Relaxed structures from a DFT study of Ir on Co's site in Co (Fm-3m)

They can include metastable forms and reference structures, such as a clean host or a free molecule. Learned potentials proposed many of the starting structures, and made any amorphous part.

A periodic cell (Co107Ir, net moment 181.9 μB), relaxed in RPBE:
108
Lattice="0 -10.6665 0 -10.6665 0 0 0 0 -10.6665" pbc="T T T"
Co -7.103 -8.889 -8.889
Co -3.563 -8.889 -8.889
Ir 0 -8.889 -8.889
Co -8.857 -7.079 -8.889
Co -5.333 -7.108 -8.889
Co -1.81 -7.079 -8.889
Co -7.104 -5.326 -8.889
Co -3.563 -5.326 -8.889
Co 0 -5.325 -8.889
Co -8.886 -3.555 -8.889
Co -5.333 -3.555 -8.889
Co -1.78 -3.555 -8.889
Co -7.104 -1.785 -8.889
Co -3.563 -1.785 -8.889
Co 0 -1.786 -8.889
Co -8.857 -0.032 -8.889
Co -5.333 -0.003 -8.889
Co -1.81 -0.032 -8.889
Co -8.857 -8.889 -7.079
Co -5.333 -8.889 -7.108
Co -1.81 -8.889 -7.079
Co -7.106 -7.106 -7.106
Co -3.561 -7.106 -7.106
Co 0 -7.079 -7.079
Co -8.884 -5.328 -7.106
Co -5.333 -5.33 -7.109
Co -1.782 -5.328 -7.106
Co -7.107 -3.555 -7.109
Co -3.559 -3.555 -7.109
Co 0 -3.555 -7.108
Co -8.884 -1.783 -7.106
Co -5.333 -1.781 -7.109
Co -1.782 -1.783 -7.106
Co -7.106 -0.005 -7.106
Co -3.561 -0.005 -7.106
Co 0 -0.032 -7.079
Co -7.104 -8.889 -5.326
Co -3.563 -8.889 -5.326
Co 0 -8.889 -5.325
Co -8.884 -7.106 -5.328
Co -5.333 -7.109 -5.33
Co -1.782 -7.106 -5.328
Co -7.108 -5.331 -5.331
Co -3.558 -5.331 -5.331
Co 0 -5.326 -5.326
Co -8.887 -3.555 -5.33
Co -5.333 -3.555 -5.331
Co -1.78 -3.555 -5.33
Co -7.108 -1.78 -5.331
Co -3.558 -1.78 -5.331
Co 0 -1.785 -5.326
Co -8.884 -0.005 -5.328
Co -5.333 -0.002 -5.33
Co -1.782 -0.005 -5.328
Co -8.886 -8.889 -3.555
Co -5.333 -8.889 -3.555
Co -1.78 -8.889 -3.555
Co -7.107 -7.109 -3.555
Co -3.559 -7.109 -3.555
Co 0 -7.108 -3.555
Co -8.887 -5.33 -3.555
Co -5.333 -5.331 -3.555
Co -1.78 -5.33 -3.555
Co -7.109 -3.555 -3.555
Co -3.558 -3.555 -3.555
Co 0 -3.555 -3.555
Co -8.887 -1.781 -3.555
Co -5.333 -1.78 -3.555
Co -1.78 -1.781 -3.555
Co -7.107 -0.002 -3.555
Co -3.559 -0.002 -3.555
Co 0 -0.003 -3.555
Co -7.104 -8.889 -1.785
Co -3.563 -8.889 -1.785
Co 0 -8.889 -1.786
Co -8.884 -7.106 -1.783
Co -5.333 -7.109 -1.781
Co -1.782 -7.106 -1.783
Co -7.108 -5.331 -1.78
Co -3.558 -5.331 -1.78
Co 0 -5.326 -1.785
Co -8.887 -3.555 -1.781
Co -5.333 -3.555 -1.78
Co -1.78 -3.555 -1.781
Co -7.108 -1.78 -1.78
Co -3.558 -1.78 -1.78
Co 0 -1.785 -1.785
Co -8.884 -0.005 -1.783
Co -5.333 -0.002 -1.781
Co -1.782 -0.005 -1.783
Co -8.857 -8.889 -0.032
Co -5.333 -8.889 -0.003
Co -1.81 -8.889 -0.032
Co -7.106 -7.106 -0.005
Co -3.561 -7.106 -0.005
Co 0 -7.079 -0.032
Co -8.884 -5.328 -0.005
Co -5.333 -5.33 -0.002
Co -1.782 -5.328 -0.005
Co -7.107 -3.555 -0.002
Co -3.559 -3.555 -0.002
Co 0 -3.555 -0.003
Co -8.884 -1.783 -0.005
Co -5.333 -1.781 -0.002
Co -1.782 -1.783 -0.005
Co -7.106 -0.005 -0.005
Co -3.561 -0.005 -0.005
Co 0 -0.032 -0.032

A periodic cell (Co107Ir, net moment 173.1 μB), relaxed in PBEsol:
108
Lattice="0 -10.3999 0 -10.3999 0 0 0 0 -10.3999" pbc="T T T"
Co -6.925 -8.667 -8.667
Co -3.475 -8.667 -8.667
Ir 0 -8.667 -8.667
Co -8.632 -6.899 -8.667
Co -5.2 -6.93 -8.667
Co -1.768 -6.899 -8.667
Co -6.925 -5.192 -8.667
Co -3.475 -5.192 -8.667
Co 0 -5.192 -8.667
Co -8.664 -3.467 -8.667
Co -5.2 -3.467 -8.667
Co -1.736 -3.467 -8.667
Co -6.925 -1.741 -8.667
Co -3.475 -1.741 -8.667
Co 0 -1.742 -8.667
Co -8.632 -0.034 -8.667
Co -5.2 -0.003 -8.667
Co -1.768 -0.034 -8.667
Co -8.632 -8.667 -6.899
Co -5.2 -8.667 -6.93
Co -1.768 -8.667 -6.899
Co -6.927 -6.929 -6.929
Co -3.473 -6.929 -6.929
Co 0 -6.899 -6.899
Co -8.662 -5.194 -6.929
Co -5.2 -5.197 -6.932
Co -1.738 -5.194 -6.929
Co -6.93 -3.467 -6.932
Co -3.47 -3.467 -6.932
Co 0 -3.467 -6.93
Co -8.662 -1.739 -6.929
Co -5.2 -1.737 -6.932
Co -1.738 -1.739 -6.929
Co -6.927 -0.005 -6.929
Co -3.473 -0.005 -6.929
Co 0 -0.034 -6.899
Co -6.925 -8.667 -5.192
Co -3.475 -8.667 -5.192
Co 0 -8.667 -5.192
Co -8.662 -6.929 -5.194
Co -5.2 -6.932 -5.197
Co -1.738 -6.929 -5.194
Co -6.931 -5.197 -5.197
Co -3.469 -5.197 -5.197
Co 0 -5.192 -5.192
Co -8.665 -3.467 -5.197
Co -5.2 -3.467 -5.198
Co -1.735 -3.467 -5.197
Co -6.931 -1.736 -5.197
Co -3.469 -1.736 -5.197
Co 0 -1.741 -5.192
Co -8.662 -0.005 -5.194
Co -5.2 -0.002 -5.197
Co -1.738 -0.005 -5.194
Co -8.664 -8.667 -3.467
Co -5.2 -8.667 -3.467
Co -1.736 -8.667 -3.467
Co -6.93 -6.932 -3.467
Co -3.47 -6.932 -3.467
Co 0 -6.93 -3.467
Co -8.665 -5.197 -3.467
Co -5.2 -5.198 -3.467
Co -1.735 -5.197 -3.467
Co -6.931 -3.467 -3.467
Co -3.469 -3.467 -3.467
Co 0 -3.467 -3.467
Co -8.665 -1.737 -3.467
Co -5.2 -1.736 -3.467
Co -1.735 -1.737 -3.467
Co -6.93 -0.002 -3.467
Co -3.47 -0.002 -3.467
Co 0 -0.003 -3.467
Co -6.925 -8.667 -1.741
Co -3.475 -8.667 -1.741
Co 0 -8.667 -1.742
Co -8.662 -6.929 -1.739
Co -5.2 -6.932 -1.737
Co -1.738 -6.929 -1.739
Co -6.931 -5.197 -1.736
Co -3.469 -5.197 -1.736
Co 0 -5.192 -1.741
Co -8.665 -3.467 -1.737
Co -5.2 -3.467 -1.736
Co -1.735 -3.467 -1.737
Co -6.931 -1.736 -1.736
Co -3.469 -1.736 -1.736
Co 0 -1.741 -1.741
Co -8.662 -0.005 -1.739
Co -5.2 -0.002 -1.737
Co -1.738 -0.005 -1.739
Co -8.632 -8.667 -0.034
Co -5.2 -8.667 -0.003
Co -1.768 -8.667 -0.034
Co -6.927 -6.929 -0.005
Co -3.473 -6.929 -0.005
Co 0 -6.899 -0.034
Co -8.662 -5.194 -0.005
Co -5.2 -5.197 -0.002
Co -1.738 -5.194 -0.005
Co -6.93 -3.467 -0.002
Co -3.47 -3.467 -0.002
Co 0 -3.467 -0.003
Co -8.662 -1.739 -0.005
Co -5.2 -1.737 -0.002
Co -1.738 -1.739 -0.005
Co -6.927 -0.005 -0.005
Co -3.473 -0.005 -0.005
Co 0 -0.034 -0.034
